Relaxed surfaces of MgZn2As2 (P-3m1)

Miller indices refer to the conventional cell with roughly a = 4.0 Å, c = 6.7 Å. A slab's termination, or an adsorbate's site, needn't be the most stable one. Unless it was free, the lattice is the bulk crystal's, which may come from another functional.

A (0001) slab (6 As, 3 Mg and 6 Zn atoms), relaxed in r2SCAN+rVV10 with the first 7 atoms held:
15
Lattice="4.0313 0 0 -2.0157 3.4912 0 0 0 32.598" pbc="T T F"
Zn 0 2.327 12.135
Zn 2.016 1.164 13.812
As 0 2.327 14.715
Mg 0 0 16.299
As 2.016 1.164 17.883
Zn 0 2.327 18.786
Zn 2.016 1.164 20.463
Zn 2.016 1.164 7.454
As 0 2.327 7.888
Mg 0 0 9.646
As 2.016 1.164 11.233
As 0 2.327 21.365
Mg 0 0 22.952
As 2.016 1.164 24.71
Zn 0 2.327 25.144
